Relaxed structures from a DFT study of Pd on Mo's site in free-standing monolayer 2H-MoS2

They can include metastable forms and reference structures, such as a clean host or a free molecule. Learned potentials proposed many of the starting structures, and made any amorphous part.

A slab (Mo35PdS72, charge +2), relaxed in r2SCAN+rVV10:
108
Lattice="19.0338 0 0 -9.5169 16.4837 0 0 0 19" pbc="T T F"
S 7.686 15.427 7.777
S 6.277 12.749 7.93
S 4.663 15.545 7.93
S 6.348 1.841 8.02
S 9.514 1.838 7.991
S 12.684 1.841 7.966
S 15.892 1.84 7.955
S -1.57 4.602 8.012
S 1.602 4.59 8.03
S 4.769 4.575 8.02
S 7.935 4.581 7.997
S 11.104 4.583 7.981
S 14.279 4.583 7.978
S -3.172 7.327 7.994
S 0.002 7.326 8.007
S 3.174 7.32 8.005
S 6.349 7.319 7.991
S 9.522 7.324 7.981
S 12.69 7.326 7.982
S 4.741 10.049 7.977
S -4.757 10.073 7.994
S -1.592 10.069 7.998
S 1.572 10.06 7.992
S 7.937 10.064 7.966
S 11.109 10.074 7.978
S -6.316 12.822 8.012
S -3.171 12.821 8.007
S -0.018 12.814 7.992
S 3.128 12.795 7.96
S 9.54 12.843 7.955
S -4.74 15.576 8.03
S -1.59 15.572 8.005
S 1.556 15.564 7.977
S 0.011 1.85 8.097
S 3.178 1.834 8.071
S -7.909 15.568 8.097
Mo 7.861 13.727 9.427
Mo 6.302 16.427 9.426
Mo 12.664 0.003 9.521
Mo 14.283 2.738 9.52
Mo 11.109 2.751 9.538
Mo 9.525 5.499 9.545
Mo 12.692 5.494 9.539
Mo 7.938 8.244 9.538
Mo 11.104 8.244 9.539
Mo 14.27 8.238 9.547
Mo 3.162 10.981 9.537
Mo 6.335 10.965 9.521
Mo 9.513 11 9.52
Mo 1.574 13.731 9.537
Mo 4.72 13.714 9.494
Mo 6.365 0.01 9.579
Mo 9.518 0.005 9.55
Mo -1.579 2.789 9.574
Mo 1.604 2.809 9.631
Mo 4.78 2.759 9.595
Mo 7.944 2.755 9.562
Mo 0.01 5.511 9.578
Mo 3.191 5.506 9.579
Mo 6.359 5.501 9.562
Mo 15.854 5.495 9.552
Mo -1.59 8.241 9.558
Mo 1.587 8.242 9.561
Mo 4.764 8.239 9.55
Mo -3.174 10.985 9.558
Mo -0.006 10.985 9.553
Mo 12.686 10.982 9.553
Mo -7.89 13.721 9.575
Mo -4.739 13.736 9.579
Mo -1.585 13.736 9.561
Mo -6.282 16.468 9.631
Pd 0.331 0.19 9.775
S 6.326 12.815 11.039
S 7.89 15.544 10.963
S 4.745 15.553 11.039
S 6.379 1.844 11.138
S 9.537 1.838 11.109
S 12.699 1.83 11.086
S 15.867 1.776 11.054
S -1.601 4.613 11.128
S 4.787 4.602 11.138
S 7.952 4.59 11.115
S 11.111 4.58 11.098
S 14.269 4.56 11.095
S -3.184 7.326 11.11
S -0.003 7.345 11.127
S 3.185 7.346 11.123
S 6.361 7.34 11.109
S 9.523 7.331 11.099
S 12.683 7.322 11.1
S -4.763 10.062 11.11
S -1.588 10.071 11.115
S 1.586 10.078 11.11
S 4.758 10.076 11.096
S 7.935 10.082 11.086
S 11.084 10.076 11.095
S -6.322 12.79 11.128
S -3.156 12.808 11.127
S 0.005 12.818 11.11
S 3.166 12.817 11.086
S 9.472 12.852 11.054
S -1.562 15.568 11.123
S 1.588 15.565 11.096
S 3.212 1.854 11.173
S 0.005 1.983 11.223
S 1.609 4.645 11.161
S -7.796 15.496 11.223
S -4.689 15.554 11.161

A slab (Mo35PdS72, charge +2, net moment 2 μB), relaxed in r2SCAN+rVV10:
108
Lattice="19.0338 0 0 -9.5169 16.4837 0 0 0 19" pbc="T T F"
S 3.166 1.839 7.949
S 6.344 1.839 7.933
S 9.518 1.835 7.928
S 12.694 1.837 7.927
S 15.884 1.824 7.938
S 0.003 1.969 7.93
S -1.589 4.632 7.933
S 1.6 4.635 7.93
S 4.766 4.582 7.933
S 7.934 4.576 7.931
S 11.105 4.576 7.929
S 14.274 4.576 7.93
S -3.178 7.337 7.932
S 3.178 7.34 7.932
S 6.347 7.319 7.929
S 9.519 7.314 7.929
S 12.689 7.317 7.929
S 0 7.353 7.931
S 7.928 10.049 7.926
S -4.76 10.069 7.931
S -1.591 10.082 7.932
S 1.583 10.081 7.93
S 4.754 10.066 7.926
S 11.107 10.051 7.928
S -6.333 12.804 7.923
S -3.174 12.823 7.933
S -0.005 12.826 7.93
S 3.161 12.817 7.925
S 6.319 12.788 7.909
S 9.516 12.779 7.923
S 7.877 15.508 7.92
S -4.755 15.566 7.93
S -1.59 15.574 7.933
S 1.581 15.572 7.928
S 4.737 15.554 7.917
S -7.942 15.545 7.967
Mo 6.341 0.008 9.491
Mo 9.516 0.007 9.487
Mo 12.688 0.005 9.483
Pd 0.198 0.255 9.527
Mo 7.934 2.748 9.489
Mo 11.106 2.746 9.487
Mo 14.284 2.744 9.487
Mo -1.58 2.818 9.495
Mo 1.593 2.831 9.503
Mo 4.762 2.755 9.495
Mo 0.005 5.533 9.495
Mo 3.189 5.514 9.493
Mo 6.35 5.493 9.49
Mo 9.52 5.488 9.488
Mo 12.691 5.489 9.489
Mo 15.85 5.507 9.492
Mo 4.764 8.243 9.489
Mo 7.932 8.227 9.487
Mo 11.104 8.227 9.488
Mo 14.269 8.241 9.49
Mo -1.59 8.254 9.491
Mo 1.588 8.255 9.491
Mo -3.178 10.992 9.49
Mo -0.003 10.997 9.489
Mo 3.172 10.989 9.486
Mo 6.34 10.971 9.484
Mo 9.515 10.958 9.485
Mo 12.687 10.976 9.489
Mo -4.761 13.736 9.491
Mo -1.589 13.742 9.489
Mo 1.582 13.74 9.485
Mo 4.751 13.727 9.48
Mo 7.907 13.662 9.47
Mo 11.111 13.667 9.49
Mo 6.318 16.443 9.477
Mo -6.324 16.463 9.498
S 3.174 1.84 11.049
S 9.521 1.834 11.047
S 12.694 1.834 11.044
S 15.879 1.816 11.035
S 7.936 4.577 11.048
S 11.104 4.574 11.046
S 14.272 4.574 11.049
S -3.18 7.338 11.049
S 3.181 7.344 11.05
S 6.349 7.322 11.048
S 9.518 7.315 11.047
S 12.688 7.317 11.048
S -4.761 10.069 11.048
S -1.59 10.084 11.048
S 1.586 10.084 11.047
S 4.757 10.07 11.046
S 7.927 10.052 11.045
S 11.104 10.052 11.047
S -3.172 12.823 11.047
S -0.002 12.828 11.046
S 3.166 12.82 11.042
S 6.327 12.798 11.047
S 9.506 12.783 11.04
S -7.921 15.538 11.037
S 7.92 15.537 10.986
S -1.586 15.574 11.045
S 1.585 15.572 11.042
S 4.743 15.554 11.041
S 6.349 1.838 11.05
S 0.004 1.994 11.091
S -1.593 4.633 11.055
S 1.603 4.645 11.064
S 4.77 4.585 11.052
S 0 7.357 11.054
S -6.334 12.802 11.058
S -4.747 15.563 11.056

A slab (Mo35PdS72), relaxed in r2SCAN+rVV10:
108
Lattice="19.0338 0 0 -9.5169 16.4837 0 0 0 19" pbc="T T F"
S 7.766 15.468 7.792
S 12.677 1.833 7.935
S 15.877 1.858 7.926
S 14.277 4.585 7.95
S 4.741 10.056 7.944
S 7.926 10.057 7.934
S 11.111 10.067 7.95
S 3.14 12.801 7.93
S 6.296 12.765 7.898
S 9.547 12.81 7.924
S 1.563 15.561 7.945
S 4.688 15.551 7.898
S 6.339 1.836 7.993
S 9.51 1.832 7.962
S -1.574 4.607 7.976
S 1.599 4.607 7.998
S 4.76 4.571 7.993
S 7.929 4.576 7.969
S 11.102 4.581 7.952
S -3.171 7.331 7.96
S 0.001 7.334 7.975
S 3.172 7.328 7.973
S 6.343 7.318 7.962
S 9.519 7.321 7.952
S 12.692 7.325 7.951
S -4.754 10.072 7.96
S -1.59 10.072 7.964
S 1.574 10.067 7.959
S -6.318 12.816 7.974
S -3.168 12.818 7.976
S -0.013 12.814 7.959
S -4.734 15.565 7.997
S -1.587 15.567 7.973
S 3.163 1.827 8.057
S 0.011 1.876 8.075
S -7.906 15.56 8.081
Mo 7.896 13.721 9.401
Mo 6.321 16.451 9.4
Mo 6.369 0 9.548
Mo 9.521 -0.002 9.518
Mo 7.939 2.749 9.531
Mo 11.106 2.748 9.506
Mo 14.268 2.737 9.489
Mo 17.403 2.801 9.541
Mo -3.177 5.505 9.519
Mo 0.006 5.523 9.547
Mo 3.187 5.518 9.548
Mo 6.352 5.499 9.531
Mo 9.522 5.495 9.513
Mo 12.69 5.495 9.507
Mo -1.59 8.248 9.525
Mo 4.76 8.246 9.518
Mo 7.933 8.24 9.506
Mo 11.105 8.238 9.507
Mo 14.273 8.24 9.514
Mo 1.586 8.251 9.528
Mo -6.338 10.979 9.518
Mo -3.171 10.983 9.525
Mo -0.004 10.987 9.519
Mo 3.164 10.986 9.504
Mo 6.331 10.97 9.488
Mo 9.505 10.981 9.489
Mo -4.736 13.729 9.547
Mo -1.58 13.732 9.528
Mo 1.579 13.73 9.504
Mo 4.733 13.72 9.462
Mo 11.118 13.664 9.539
Mo 3.152 16.48 9.488
Mo 1.588 2.845 9.606
Mo 4.774 2.756 9.568
Mo -6.266 16.437 9.604
Pd 0.482 0.291 9.731
S 7.991 15.599 10.862
S 15.851 1.792 11.028
S 6.341 12.827 11.008
S 9.476 12.822 11.029
S 4.765 15.559 11.008
S 3.199 1.847 11.136
S 6.373 1.837 11.105
S 9.535 1.832 11.075
S 12.692 1.822 11.053
S -1.606 4.616 11.097
S 4.779 4.6 11.106
S 7.946 4.586 11.081
S 11.109 4.578 11.065
S 14.268 4.563 11.059
S 1.605 4.669 11.134
S -3.183 7.331 11.076
S 6.355 7.339 11.075
S 9.52 7.329 11.065
S 12.685 7.322 11.066
S -0.005 7.355 11.092
S 3.183 7.357 11.09
S -4.76 10.062 11.076
S -1.586 10.074 11.081
S 1.588 10.085 11.076
S 4.757 10.084 11.063
S 7.924 10.075 11.053
S 11.088 10.07 11.059
S -6.327 12.785 11.098
S -3.153 12.803 11.092
S 0.01 12.817 11.076
S 3.176 12.822 11.051
S -4.678 15.54 11.133
S -1.556 15.562 11.09
S 1.595 15.561 11.063
S -0.001 2.025 11.208
S -7.781 15.476 11.201

A slab (Mo35PdS72, net moment 2 μB), relaxed in r2SCAN+rVV10:
108
Lattice="19.0338 0 0 -9.5169 16.4837 0 0 0 19" pbc="T T F"
S 7.754 15.466 7.796
S 15.875 1.852 7.949
S 3.141 12.802 7.945
S 6.298 12.771 7.917
S 9.542 12.821 7.949
S 4.692 15.551 7.917
S 6.333 1.833 8.004
S 9.507 1.833 7.974
S 12.679 1.837 7.952
S -1.579 4.623 7.981
S 1.589 4.594 8.012
S 4.754 4.567 8.003
S 7.925 4.575 7.98
S 11.099 4.58 7.965
S 14.276 4.591 7.963
S -3.171 7.337 7.972
S 0.002 7.335 7.987
S 3.171 7.323 7.985
S 6.341 7.316 7.974
S 9.517 7.321 7.965
S 12.69 7.326 7.965
S -4.748 10.068 7.972
S -1.585 10.073 7.975
S 1.577 10.067 7.971
S 4.744 10.056 7.959
S 7.931 10.062 7.952
S 11.114 10.068 7.964
S -6.303 12.804 7.981
S -3.163 12.818 7.987
S -0.01 12.816 7.971
S -4.743 15.562 8.012
S -1.589 15.567 7.985
S 1.564 15.564 7.959
S 3.153 1.82 8.063
S -0.019 1.852 8.097
S -7.921 15.54 8.098
Mo 7.888 13.716 9.425
Mo 6.306 16.456 9.423
Mo 9.518 0 9.53
Mo 7.934 2.748 9.542
Mo 11.101 2.748 9.519
Mo 14.269 2.748 9.506
Mo -3.18 5.515 9.532
Mo 6.347 5.496 9.542
Mo 9.518 5.495 9.525
Mo 12.687 5.495 9.52
Mo -4.759 8.241 9.527
Mo 4.759 8.242 9.53
Mo 7.931 8.239 9.519
Mo 11.103 8.239 9.52
Mo -1.588 8.25 9.536
Mo 1.587 8.25 9.54
Mo -6.33 10.972 9.533
Mo -3.166 10.982 9.537
Mo 0 10.988 9.531
Mo 3.165 10.985 9.517
Mo 6.332 10.972 9.504
Mo 9.514 10.983 9.507
Mo -1.578 13.732 9.54
Mo 1.579 13.731 9.517
Mo 4.733 13.721 9.48
Mo 3.152 16.48 9.504
Mo -1.627 2.834 9.561
Mo 1.579 2.825 9.614
Mo 4.764 2.75 9.577
Mo 0.001 5.524 9.559
Mo 3.181 5.51 9.558
Mo -7.876 13.657 9.562
Mo -4.732 13.722 9.56
Mo -6.281 16.438 9.614
Mo -3.154 16.482 9.559
Pd 0.439 0.253 9.747
S 7.946 15.576 10.941
S 15.846 1.787 11.041
S 6.337 12.827 11.027
S 9.471 12.828 11.042
S 4.761 15.558 11.027
S 3.189 1.841 11.148
S 6.366 1.835 11.115
S 9.529 1.833 11.087
S 12.691 1.827 11.066
S -1.611 4.641 11.123
S 4.772 4.595 11.115
S 7.941 4.584 11.092
S 11.105 4.578 11.077
S 14.267 4.572 11.074
S 1.597 4.654 11.141
S -3.182 7.339 11.09
S 6.352 7.336 11.087
S 9.518 7.328 11.077
S 12.684 7.323 11.078
S -0.002 7.356 11.104
S 3.181 7.35 11.1
S -4.752 10.058 11.09
S -1.581 10.075 11.094
S 1.59 10.084 11.088
S 4.758 10.08 11.076
S 7.928 10.076 11.066
S 11.093 10.069 11.074
S -6.303 12.768 11.123
S -3.147 12.803 11.104
S 0.011 12.818 11.088
S 3.173 12.821 11.065
S -4.687 15.539 11.142
S -1.56 15.562 11.101
S 1.592 15.563 11.076
S -0.026 2 11.204
S -7.796 15.461 11.204

A slab (Mo35PdS72), relaxed in r2SCAN+rVV10:
108
Lattice="19.0338 0 0 -9.5169 16.4837 0 0 0 19" pbc="T T F"
S -0.001 2.017 7.797
S -7.778 15.476 7.801
S 3.199 1.846 7.867
S 6.372 1.837 7.896
S 9.534 1.832 7.924
S 12.69 1.823 7.944
S -1.605 4.614 7.902
S 4.778 4.599 7.895
S 7.946 4.586 7.918
S 11.109 4.578 7.933
S 14.268 4.564 7.939
S 1.605 4.666 7.868
S -3.182 7.33 7.922
S 6.354 7.339 7.924
S 9.52 7.329 7.933
S 12.685 7.322 7.931
S -0.005 7.353 7.907
S 3.183 7.355 7.91
S -4.76 10.062 7.922
S -1.586 10.073 7.918
S 1.588 10.084 7.923
S 4.757 10.083 7.935
S 7.924 10.076 7.945
S 11.088 10.071 7.939
S -6.326 12.786 7.902
S -3.153 12.803 7.908
S 0.01 12.816 7.923
S 3.175 12.821 7.947
S -4.677 15.54 7.868
S -1.557 15.561 7.91
S 1.595 15.561 7.935
S 15.85 1.793 7.969
S 6.341 12.827 7.988
S 9.478 12.824 7.969
S 4.764 15.559 7.989
S 7.99 15.599 8.133
Pd 0.487 0.287 9.276
Mo 1.587 2.843 9.398
Mo 4.774 2.756 9.434
Mo -6.264 16.436 9.399
Mo 6.37 0 9.453
Mo 7.939 2.749 9.468
Mo 11.105 2.748 9.492
Mo 14.267 2.738 9.508
Mo 17.4 2.799 9.459
Mo -3.177 5.504 9.48
Mo 0.006 5.521 9.453
Mo 3.186 5.517 9.453
Mo 6.352 5.499 9.469
Mo 9.521 5.495 9.485
Mo 12.689 5.495 9.491
Mo -1.59 8.247 9.474
Mo 4.76 8.246 9.481
Mo 7.933 8.241 9.492
Mo 11.105 8.239 9.491
Mo 14.273 8.24 9.484
Mo 1.586 8.25 9.471
Mo -6.338 10.979 9.48
Mo -3.17 10.983 9.474
Mo -0.004 10.987 9.479
Mo 3.164 10.986 9.494
Mo 6.331 10.971 9.51
Mo 9.505 10.982 9.509
Mo -4.735 13.728 9.453
Mo -1.579 13.731 9.471
Mo 1.579 13.729 9.494
Mo 4.733 13.72 9.535
Mo 11.12 13.665 9.46
Mo 0.004 16.482 9.481
Mo 3.151 16.48 9.509
Mo 7.895 13.724 9.595
Mo 6.32 16.453 9.596
S 3.165 1.827 10.947
S 0.009 1.873 10.928
S -7.9 15.556 10.925
S 6.34 1.836 11.008
S 9.511 1.832 11.037
S -1.576 4.606 11.024
S 1.598 4.607 11.004
S 4.761 4.572 11.008
S 7.929 4.577 11.03
S 11.102 4.581 11.046
S 14.276 4.585 11.048
S -3.171 7.331 11.038
S 0 7.333 11.024
S 3.172 7.328 11.026
S 6.343 7.318 11.037
S 9.519 7.321 11.046
S 12.691 7.326 11.046
S -4.754 10.071 11.038
S -1.589 10.071 11.035
S 1.575 10.066 11.04
S 11.11 10.067 11.048
S -6.318 12.815 11.025
S -3.167 12.817 11.024
S -0.012 12.814 11.04
S -4.731 15.564 11.004
S -1.585 15.566 11.026
S 12.676 1.833 11.063
S 15.874 1.858 11.072
S 4.742 10.056 11.054
S 7.926 10.058 11.063
S 3.14 12.801 11.068
S 6.296 12.766 11.099
S 9.546 12.812 11.073
S 1.564 15.561 11.053
S 4.688 15.551 11.099
S 7.768 15.471 11.203

A slab (Mo35PdS72, net moment 4 μB), relaxed in r2SCAN+rVV10:
108
Lattice="19.0338 0 0 -9.5169 16.4837 0 0 0 19" pbc="T T F"
S 6.354 1.833 7.945
S 9.519 1.832 7.944
S 12.685 1.831 7.944
S -0.01 1.903 7.945
S -1.588 4.618 7.933
S 1.593 4.614 7.935
S 4.765 4.585 7.945
S 7.934 4.58 7.945
S 11.103 4.579 7.945
S 14.273 4.581 7.945
S -3.175 7.334 7.943
S 0.001 7.342 7.943
S 3.175 7.334 7.943
S 6.347 7.327 7.944
S 9.518 7.325 7.945
S 12.688 7.325 7.944
S -4.752 10.067 7.943
S -1.584 10.074 7.942
S 1.583 10.074 7.942
S 4.751 10.067 7.942
S 7.929 10.07 7.945
S 11.104 10.069 7.944
S -6.311 12.798 7.933
S -3.158 12.812 7.942
S -0.001 12.817 7.942
S 3.156 12.811 7.942
S 6.311 12.799 7.931
S -7.873 15.522 7.944
S 4.724 15.549 7.931
S -4.725 15.555 7.935
S -1.577 15.565 7.942
S 1.578 15.564 7.942
S 3.185 1.839 7.953
S 15.863 1.827 7.955
S 9.514 12.823 7.955
S 7.881 15.539 7.969
Mo 9.518 -0.001 9.5
Pd 0.265 0.153 9.5
Mo 7.937 2.749 9.501
Mo 11.103 2.747 9.5
Mo 14.269 2.749 9.5
Mo -1.61 2.818 9.501
Mo 1.615 2.812 9.501
Mo 4.771 2.754 9.501
Mo -3.176 5.508 9.5
Mo 0.001 5.518 9.501
Mo 3.177 5.51 9.501
Mo 6.349 5.498 9.501
Mo 9.519 5.495 9.501
Mo 12.689 5.496 9.5
Mo -4.759 8.241 9.5
Mo -1.587 8.249 9.501
Mo 1.587 8.249 9.501
Mo 4.759 8.242 9.501
Mo 7.931 8.241 9.5
Mo 11.104 8.24 9.5
Mo -6.334 10.978 9.5
Mo -3.166 10.984 9.5
Mo -0.001 10.988 9.5
Mo 3.165 10.983 9.5
Mo 6.332 10.978 9.5
Mo 9.516 10.982 9.5
Mo -7.882 13.679 9.5
Mo -4.737 13.725 9.5
Mo -1.579 13.733 9.5
Mo 1.578 13.732 9.5
Mo 4.737 13.723 9.5
Mo 7.876 13.685 9.5
Mo -6.274 16.475 9.501
Mo -3.156 16.48 9.501
Mo 3.157 16.478 9.5
Mo 6.273 16.461 9.5
S 3.185 1.838 11.049
S 15.863 1.827 11.045
S 9.514 12.824 11.045
S 7.881 15.539 11.031
S 6.354 1.833 11.056
S 9.519 1.832 11.057
S 12.685 1.83 11.056
S -0.011 1.903 11.056
S -1.588 4.618 11.068
S 1.592 4.613 11.066
S 4.765 4.586 11.057
S 7.935 4.58 11.057
S 11.104 4.579 11.056
S 14.273 4.581 11.056
S -3.175 7.334 11.058
S 0.001 7.342 11.059
S 3.175 7.335 11.059
S 6.347 7.327 11.057
S 9.518 7.326 11.056
S 12.688 7.325 11.057
S -4.752 10.067 11.058
S -1.584 10.074 11.059
S 1.583 10.074 11.059
S 4.751 10.067 11.058
S 7.929 10.07 11.056
S 11.104 10.069 11.056
S -6.311 12.799 11.068
S -3.158 12.812 11.058
S -0.001 12.817 11.059
S 3.157 12.811 11.058
S 6.311 12.8 11.069
S -7.874 15.522 11.056
S 4.724 15.548 11.069
S -4.725 15.555 11.066
S -1.577 15.565 11.058
S 1.578 15.564 11.058

A slab (Mo35PdS72, charge +1, net moment 1 μB), relaxed in r2SCAN+rVV10:
108
Lattice="19.0338 0 0 -9.5169 16.4837 0 0 0 19" pbc="T T F"
S 7.734 15.438 7.778
S 12.691 1.834 7.944
S 15.908 1.842 7.939
S 7.929 10.051 7.941
S 3.134 12.8 7.937
S 6.287 12.752 7.903
S 9.539 12.803 7.929
S 4.681 15.543 7.908
S 6.34 1.839 7.997
S 9.515 1.834 7.969
S -1.569 4.619 7.989
S 1.606 4.617 8.005
S 4.766 4.576 7.998
S 7.934 4.575 7.975
S 11.108 4.576 7.959
S 14.285 4.578 7.956
S -3.171 7.334 7.968
S 0.002 7.342 7.981
S 3.175 7.331 7.98
S 6.346 7.315 7.968
S 9.523 7.315 7.958
S 12.694 7.32 7.958
S -4.757 10.074 7.967
S -1.594 10.078 7.972
S 1.572 10.07 7.967
S 4.74 10.052 7.951
S 11.113 10.061 7.954
S -6.327 12.821 7.979
S -3.178 12.826 7.982
S -0.019 12.82 7.967
S -4.758 15.576 8.004
S -1.596 15.573 7.981
S 1.561 15.565 7.954
S 3.166 1.838 8.052
S 0.023 1.914 8.06
S -7.961 15.575 8.088
Mo 7.885 13.693 9.411
Mo 6.329 16.415 9.402
Mo 9.517 0.002 9.526
Mo 12.672 -0.001 9.498
Mo 11.113 2.745 9.514
Mo 14.289 2.732 9.497
Mo 7.942 2.75 9.538
Mo -3.178 5.505 9.527
Mo 6.357 5.498 9.538
Mo 9.527 5.492 9.521
Mo 12.696 5.488 9.514
Mo 4.763 8.244 9.526
Mo 7.936 8.235 9.513
Mo 11.107 8.233 9.514
Mo 14.272 8.241 9.521
Mo -1.591 8.252 9.533
Mo 1.587 8.254 9.536
Mo -3.177 10.989 9.532
Mo -0.008 10.992 9.527
Mo 3.163 10.985 9.512
Mo 6.331 10.963 9.496
Mo 9.51 10.974 9.496
Mo 12.689 10.98 9.525
Mo -1.589 13.738 9.535
Mo 1.575 13.732 9.513
Mo 4.729 13.714 9.471
Mo 11.116 13.679 9.545
Mo 6.354 0.007 9.553
Mo -1.576 2.809 9.554
Mo 1.602 2.845 9.611
Mo 4.774 2.76 9.572
Mo 0.012 5.533 9.555
Mo 3.194 5.522 9.555
Mo -4.752 13.737 9.551
Mo -6.3 16.46 9.602
Pd 0.363 0.3 9.74
S 7.947 15.556 10.913
S 15.882 1.776 11.028
S 6.331 12.813 11.021
S 9.472 12.813 11.036
S 4.763 15.553 11.015
S 6.372 1.84 11.111
S 9.537 1.834 11.083
S 12.706 1.824 11.062
S 3.201 1.852 11.144
S -1.602 4.633 11.103
S 4.784 4.602 11.113
S 7.951 4.585 11.089
S 11.115 4.574 11.073
S 14.275 4.557 11.068
S 1.613 4.676 11.14
S -3.183 7.335 11.084
S 6.359 7.336 11.083
S 9.524 7.324 11.073
S 12.688 7.317 11.074
S -0.003 7.363 11.103
S 3.186 7.359 11.099
S -4.764 10.064 11.083
S -1.591 10.081 11.089
S 1.586 10.088 11.084
S 4.757 10.079 11.072
S 7.927 10.069 11.06
S 11.09 10.064 11.068
S -6.335 12.791 11.105
S -3.165 12.813 11.097
S 0.002 12.823 11.084
S 3.17 12.82 11.06
S -4.709 15.553 11.132
S -1.569 15.568 11.096
S 1.591 15.565 11.071
S 0.008 2.051 11.222
S -7.84 15.502 11.179

A slab (Mo35PdS72, charge +1, net moment 3 μB), relaxed in r2SCAN+rVV10:
108
Lattice="19.0338 0 0 -9.5169 16.4837 0 0 0 19" pbc="T T F"
S 6.343 1.832 7.942
S 9.513 1.832 7.942
S 12.677 1.835 7.943
S 15.843 1.84 7.948
S -0.029 1.921 7.944
S -1.599 4.628 7.929
S 1.588 4.616 7.934
S 4.759 4.576 7.941
S 7.928 4.576 7.942
S 11.096 4.578 7.943
S 14.263 4.588 7.942
S -3.178 7.338 7.941
S 0 7.344 7.941
S 3.176 7.334 7.942
S 6.344 7.321 7.941
S 9.514 7.319 7.943
S 12.685 7.323 7.942
S -4.751 10.063 7.941
S -1.582 10.076 7.942
S 1.589 10.078 7.942
S 4.759 10.071 7.943
S 7.928 10.061 7.943
S 11.105 10.057 7.943
S -6.308 12.784 7.931
S -3.156 12.811 7.942
S 0.005 12.821 7.943
S 3.17 12.819 7.945
S 6.332 12.811 7.936
S 9.516 12.8 7.949
S -7.868 15.497 7.946
S -4.725 15.55 7.936
S -1.578 15.566 7.943
S 1.585 15.569 7.944
S 4.744 15.561 7.936
S 3.163 1.825 7.953
S 7.915 15.559 7.972
Mo 6.354 0 9.5
Mo 9.518 0.002 9.501
Mo 12.682 0.001 9.501
Mo 15.811 0.004 9.501
Pd 0.329 0.191 9.499
Mo 4.757 2.746 9.498
Mo 7.927 2.746 9.499
Mo 11.094 2.748 9.5
Mo 1.572 2.809 9.498
Mo 14.258 2.757 9.501
Mo 17.397 2.826 9.499
Mo -3.185 5.513 9.5
Mo -0.003 5.519 9.499
Mo 3.178 5.503 9.498
Mo 6.342 5.492 9.499
Mo 9.512 5.491 9.5
Mo 12.681 5.496 9.5
Mo -1.588 8.249 9.5
Mo 1.589 8.249 9.499
Mo 4.762 8.241 9.499
Mo 7.928 8.233 9.5
Mo 11.101 8.233 9.5
Mo 14.273 8.24 9.5
Mo -6.334 10.968 9.501
Mo -3.167 10.983 9.501
Mo 0.004 10.991 9.501
Mo 3.174 10.988 9.501
Mo 6.343 10.982 9.501
Mo 9.517 10.968 9.501
Mo -4.738 13.721 9.501
Mo -1.578 13.734 9.501
Mo 1.586 13.737 9.501
Mo 4.755 13.734 9.501
Mo 7.91 13.69 9.501
Mo 11.146 13.652 9.501
Mo -6.298 16.44 9.499
S 3.163 1.826 11.044
S 7.916 15.559 11.029
S 6.342 1.833 11.056
S 9.512 1.833 11.058
S 12.677 1.835 11.058
S 15.844 1.841 11.053
S -0.028 1.921 11.053
S -1.598 4.628 11.069
S 1.588 4.615 11.062
S 4.759 4.576 11.056
S 7.927 4.576 11.056
S 11.095 4.578 11.057
S 14.263 4.588 11.058
S -3.177 7.337 11.059
S 0.001 7.343 11.058
S 3.176 7.333 11.056
S 6.343 7.321 11.057
S 9.513 7.319 11.057
S 12.685 7.323 11.059
S -4.751 10.062 11.06
S -1.581 10.075 11.059
S 1.589 10.077 11.058
S 4.759 10.07 11.058
S 7.928 10.06 11.058
S 11.105 10.057 11.059
S -6.308 12.785 11.071
S -3.157 12.812 11.059
S 0.005 12.82 11.059
S 3.17 12.818 11.058
S 6.332 12.811 11.066
S 9.516 12.8 11.053
S -7.868 15.499 11.053
S -4.726 15.551 11.064
S -1.578 15.567 11.057
S 1.584 15.569 11.059
S 4.744 15.561 11.067
